Relaxed crystal structures

BaKr2F6 (C2/m), relaxed in r2SCAN:
{"group": "C2/m", "cell": {"a": 7.422, "b": 4.261, "c": 12.873, "beta": 111.7}, "sites": [["Ba", "2a", 0, 0, 0], ["Kr", "4i", 0.9615, 0, 0.3254], ["F", "4i", 0.7171, 0, 0.0776], ["F", "4i", 0.1278, 0, 0.242], ["F", "4i", 0.8013, 0, 0.4108]]}

BaP3 (C2/m), relaxed in r2SCAN:
{"group": "C2/m", "cell": {"a": 10.56, "b": 7.515, "c": 5.541, "beta": 103.74}, "sites": [["Ba", "4i", 0.305, 0, 0.3179], ["P", "4i", 0.051, 0, 0.6983], ["P", "8j", 0.9579, 0.2457, 0.7999]]}

BaSc2Se4 (P2/m), relaxed in r2SCAN:
{"group": "P2/m", "cell": {"a": 6.683, "b": 4.031, "c": 7.888, "beta": 106.51}, "sites": [["Ba", "1f", 0, 0.5, 0.5], ["Sc", "1a", 0, 0, 0], ["Sc", "1e", 0.5, 0.5, 0], ["Se", "2m", 0.7283, 0, 0.2015], ["Se", "2n", 0.2342, 0.5, 0.1962]]}

Ba(IO3)2 (P-3), relaxed in r2SCAN:
{"group": "P-3", "cell": {"a": 6.242, "c": 5.042}, "sites": [["Ba", "1a", 0, 0, 0], ["I", "2d", "1/3", "2/3", 0.4579], ["O", "6g", 0.3129, 0.401, 0.2859]]}

BaClF5 (I4/mcm), relaxed in r2SCAN:
{"group": "I4/mcm", "cell": {"a": 6.783, "c": 9.766}, "sites": [["Ba", "4a", 0, 0, 0.25], ["Cl", "4d", 0, 0.5, 0], ["F", "4c", 0, 0, 0], ["F", "16l", 0.1332, 0.6332, 0.1333]]}

BaClF5 (P21/m), relaxed in r2SCAN:
{"group": "P2_1/m", "cell": {"a": 5.402, "b": 4.598, "c": 8.705, "beta": 91.17}, "sites": [["Ba", "2e", 0.2484, 0.25, 0.3769], ["Cl", "2e", 0.2788, 0.25, 0.8638], ["F", "2e", 0.1343, 0.25, 0.0393], ["F", "2e", 0.4565, 0.25, 0.6731], ["F", "2e", 0.5648, 0.25, 0.9526], ["F", "2e", 0.7858, 0.25, 0.4522], ["F", "2e", 0.9733, 0.25, 0.7514]]}

Ba2Cl3F13 (R-3), relaxed in r2SCAN:
{"group": "R-3", "cell": {"a": 7.755, "c": 16.574}, "sites": [["Ba", "6c", 0, 0, 0.1387], ["Cl", "9e", 0.5, 0, 0], ["F", "3a", 0, 0, 0], ["F", "18f", 0.3182, 0.9257, 0.0796], ["F", "18f", 0.6939, 0.0929, 0.0783]]}

BaCl2F8 (I-4), relaxed in r2SCAN:
{"group": "I-4", "cell": {"a": 9.381, "c": 7.876}, "sites": [["Ba", "2a", 0, 0, 0], ["Ba", "2c", 0, 0.5, 0.25], ["Cl", "8g", 0.2225, 0.157, 0.3671], ["F", "8g", 0.3828, 0.0986, 0.4618], ["F", "8g", 0.0546, 0.214, 0.2604], ["F", "8g", 0.2467, 0.3409, 0.4523], ["F", "8g", 0.1906, 0.985, 0.2831]]}

Ba2Cl3F13 (P1), relaxed in r2SCAN:
{"group": "P1", "cell": {"a": 7.488, "b": 7.771, "c": 7.461, "alpha": 103.72, "beta": 112.87, "gamma": 111.08}, "sites": [["Ba", "1a", 0, 0, 0], ["Ba", "1a", 0.6988, 0.2262, 0.4371], ["Cl", "1a", 0.1433, 0.0651, 0.5868], ["Cl", "1a", 0.3909, 0.7191, 0.9433], ["Cl", "1a", 0.852, 0.4874, 0.022], ["F", "1a", 0.3902, 0.2668, 0.2191], ["F", "1a", 0.3816, 0.1139, 0.5727], ["F", "1a", 0.157, 0.4747, 0.8266], ["F", "1a", 0.8934, 0.4308, 0.2453], ["F", "1a", -0.1219, 0.0026, 0.5996], ["F", "1a", 0.6455, 0.9751, 0.0627], ["F", "1a", 0.8156, 0.5587, 0.79], ["F", "1a", 0.0643, 0.1888, 0.4085], ["F", "1a", 0.3097, 0.8519, 0.1334], ["F", "1a", 0.8211, 0.2422, 0.8692], ["F", "1a", 0.2091, -0.0545, 0.7556], ["F", "1a", 0.4781, 0.6237, 0.7842], ["F", "1a", 0.8802, 0.7217, 0.1662]]}

BaCl2F7 (P1), relaxed in r2SCAN:
{"group": "P1", "cell": {"a": 7.626, "b": 7.815, "c": 7.458, "alpha": 101.03, "beta": 111.23, "gamma": 116.77}, "sites": [["Ba", "1a", 0, 0, 0], ["Ba", "1a", 0.7232, 0.2083, 0.4857], ["Cl", "1a", 0.5806, 0.6006, 0.411], ["Cl", "1a", 0.2245, 0.1589, 0.6299], ["Cl", "1a", 0.3952, 0.7749, 0.9298], ["Cl", "1a", 0.8398, 0.4691, 0.0437], ["F", "1a", 0.4452, 0.312, 0.2556], ["F", "1a", 0.7262, 0.889, 0.5767], ["F", "1a", 0.325, 0.0478, 0.4917], ["F", "1a", 0.1177, 0.6205, 0.7104], ["F", "1a", 0.8956, 0.4209, 0.2721], ["F", "1a", 0.1259, 0.2742, 0.778], ["F", "1a", 0.6969, 0.9472, 0.1572], ["F", "1a", 0.7817, 0.5266, 0.8064], ["F", "1a", 0.1293, 0.2437, 0.4224], ["F", "1a", 0.3064, 0.8889, 0.1128], ["F", "1a", 0.8048, 0.2164, 0.8899], ["F", "1a", 0.3009, 0.0706, 0.8283], ["F", "1a", 0.4896, 0.6842, 0.784], ["F", "1a", 0.8714, 0.6989, 0.1735]]}
